Relaxed structures: R3m GeTe(11-20) on Imma Zn2SnO4(010) [spinel (110)]

2 cells of GeTe(11-20) on 1 of Zn2SnO4(010), with [2-201] along [100]; the film is strained by +2.4% and −2.4% in the plane and −0.3% along its normal. The learned potential PET-MAD placed the film on the substrate, for up to three pairs of terminations. DFT then relaxed up to 6 Å on each side of the interface, with the rest of the substrate held and the rest of the film rigid, and the same atoms of each slab alone.

The strained slab of R3m GeTe(11-20) alone (22 Ge and 22 Te atoms), relaxed in r2SCAN+rVV10:
44
Lattice="5.9844 0 0 0 8.6596 0 0 0 34.56" pbc="T T F"
Te 0.767 0.303 6.86
Te 0.767 4.633 6.86
Ge 4.096 0.295 7.106
Ge 4.096 4.624 7.106
Ge 0.927 2.575 8.736
Ge 0.927 6.904 8.736
Te 3.793 2.427 8.915
Te 3.793 6.757 8.915
Te 0.803 0.314 11.022
Te 0.803 4.644 11.022
Ge 4.072 0.499 11.154
Ge 4.072 4.829 11.154
Te 3.803 2.499 13.115
Ge 0.975 2.773 13.112
Te 3.803 6.829 13.115
Ge 0.975 7.103 13.112
Te 0.81 0.335 15.198
Ge 3.967 0.609 15.195
Te 0.81 4.664 15.198
Ge 3.967 4.938 15.195
Te 3.803 2.499 17.281
Ge 0.975 2.773 17.278
Te 3.803 6.829 17.281
Ge 0.975 7.103 17.278
Te 0.81 0.335 19.364
Ge 3.967 0.609 19.361
Te 0.81 4.664 19.364
Ge 3.967 4.938 19.361
Te 3.803 2.499 21.447
Ge 0.975 2.773 21.444
Te 3.803 6.829 21.447
Ge 0.975 7.103 21.444
Ge 4.068 0.513 23.416
Ge 4.068 4.843 23.416
Te 0.81 0.333 23.501
Te 0.81 4.662 23.501
Te 3.796 2.44 25.68
Te 3.796 6.77 25.68
Ge 0.925 2.578 25.88
Ge 0.925 6.908 25.88
Ge 4.063 0.319 27.485
Ge 4.063 4.648 27.485
Te 0.776 0.304 27.756
Te 0.776 4.633 27.756

The interface (22 Ge, 64 O, 16 Sn, 22 Te and 32 Zn atoms), relaxed in r2SCAN+rVV10:
156
Lattice="5.9844 0 0 0 8.6596 0 0 0 60.48" pbc="T T F"
O 0.005 2.157 7.033
O 2.995 2.173 7.028
O 2.994 6.004 7.123
O 0.005 6.984 7.126
Sn 0.003 0.271 7.27
Sn 2.993 4.059 7.269
Zn 1.502 6.497 8.509
Zn 4.493 6.492 8.507
O 1.439 0.024 8.746
O 4.549 0.022 8.743
O 1.557 4.306 8.744
O 4.429 4.306 8.745
Zn 2.995 1.258 8.761
Zn 0.001 3.07 8.765
O 2.991 6.412 10.061
O 5.983 6.577 10.061
Sn 2.993 4.396 10.285
Sn 0 8.593 10.284
O 0 1.984 10.4
O 2.993 2.345 10.397
Zn 1.499 2.163 11.815
Zn 4.491 2.166 11.816
O 1.59 4.351 11.825
O 4.395 4.352 11.826
Zn 0.001 5.582 11.784
Zn 2.993 7.408 11.785
O 1.402 8.638 11.825
O 4.583 8.639 11.825
O 0 2.038 13.268
O 2.992 2.292 13.268
Sn 0 0 13.373
Sn 2.992 4.33 13.373
O 2.992 6.368 13.479
O 0 6.622 13.479
Zn 2.992 1.222 14.932
Zn 0 3.108 14.932
O 1.593 4.335 14.932
O 4.391 4.335 14.932
Zn 1.496 6.495 14.932
Zn 4.488 6.495 14.932
O 1.399 8.654 14.932
O 4.585 8.654 14.932
O 2.992 6.368 16.386
O 0 6.622 16.386
Sn 0 0 16.491
Sn 2.992 4.33 16.491
O 0 2.038 16.596
O 2.992 2.292 16.596
O 1.399 0.006 18.05
O 4.585 0.006 18.05
Zn 1.496 2.165 18.05
Zn 4.488 2.165 18.05
O 1.593 4.324 18.05
O 4.391 4.324 18.05
Zn 0 5.552 18.05
Zn 2.992 7.438 18.05
O 0 2.038 19.503
O 2.992 2.292 19.503
Sn 0 0 19.609
Sn 2.992 4.33 19.609
O 2.992 6.368 19.715
O 0 6.622 19.715
Zn 2.992 1.222 21.168
Zn 0 3.108 21.168
O 1.593 4.335 21.168
O 4.391 4.335 21.168
Zn 1.496 6.495 21.168
Zn 4.488 6.495 21.168
O 1.399 8.654 21.168
O 4.585 8.654 21.168
O 2.992 6.368 22.621
O 0 6.622 22.621
Sn 0 0 22.727
Sn 2.992 4.33 22.727
O 0 2.038 22.833
O 2.992 2.292 22.833
O 1.399 0.006 24.286
O 4.585 0.006 24.286
Zn 1.496 2.165 24.286
Zn 4.488 2.165 24.286
O 1.593 4.324 24.286
O 4.391 4.324 24.286
Zn 0 5.552 24.286
Zn 2.992 7.438 24.286
O 0.004 2.041 25.741
O 2.99 2.286 25.724
Sn 0.001 0.008 25.843
Sn 2.992 4.319 25.854
O 2.989 6.361 25.927
O 0.002 6.63 25.929
Zn 4.481 6.482 27.336
Zn 2.981 1.202 27.355
Zn 0.009 3.158 27.367
O 4.377 4.34 27.408
O 1.609 4.355 27.406
Zn 1.491 6.484 27.356
O 1.386 8.636 27.424
O 4.58 8.649 27.383
O 2.989 6.391 28.804
O 5.956 6.625 28.797
O 0.055 2.019 29.014
O 2.974 2.262 29.013
Sn 2.991 4.36 29.049
Sn 5.95 8.647 28.978
Zn 5.956 5.286 30.191
Zn 3.09 7.69 30.195
O 4.567 0.186 30.439
Zn 1.493 2.231 30.351
Zn 4.501 2.185 30.355
O 1.517 4.224 30.413
O 4.461 4.16 30.41
O 1.329 8.575 30.602
Ge 0.513 7.368 31.882
Te 3.006 6.558 32.681
Te 2.862 2.24 32.77
Ge 0.132 2.383 32.857
Ge 3.12 0.058 34.444
Te 5.939 0.081 34.366
Te 5.894 4.426 34.62
Ge 2.995 4.556 34.659
Ge 0.102 2.525 36.72
Te 2.869 2.271 36.754
Te 2.873 6.611 36.755
Ge 0.14 6.764 36.882
Te 5.865 0.114 38.809
Ge 3.037 0.388 38.805
Te 5.865 4.444 38.809
Ge 3.037 4.718 38.805
Te 2.873 2.279 40.891
Ge 0.045 2.553 40.888
Te 2.873 6.609 40.891
Ge 0.045 6.883 40.888
Te 5.865 0.114 42.974
Ge 3.037 0.388 42.971
Te 5.865 4.444 42.974
Ge 3.037 4.718 42.971
Te 2.873 2.279 45.057
Ge 0.045 2.553 45.054
Te 2.873 6.609 45.057
Ge 0.045 6.883 45.054
Te 5.865 0.114 47.14
Ge 3.037 0.388 47.137
Te 5.865 4.444 47.14
Ge 3.037 4.718 47.137
Ge 0.146 2.458 49.11
Ge 0.146 6.787 49.11
Te 2.873 2.277 49.194
Te 2.873 6.607 49.194
Te 5.858 0.054 51.373
Te 5.858 4.384 51.373
Ge 2.988 0.192 51.573
Ge 2.988 4.522 51.573
Ge 0.141 2.263 53.178
Ge 0.141 6.593 53.178
Te 2.838 2.248 53.449
Te 2.838 6.578 53.449
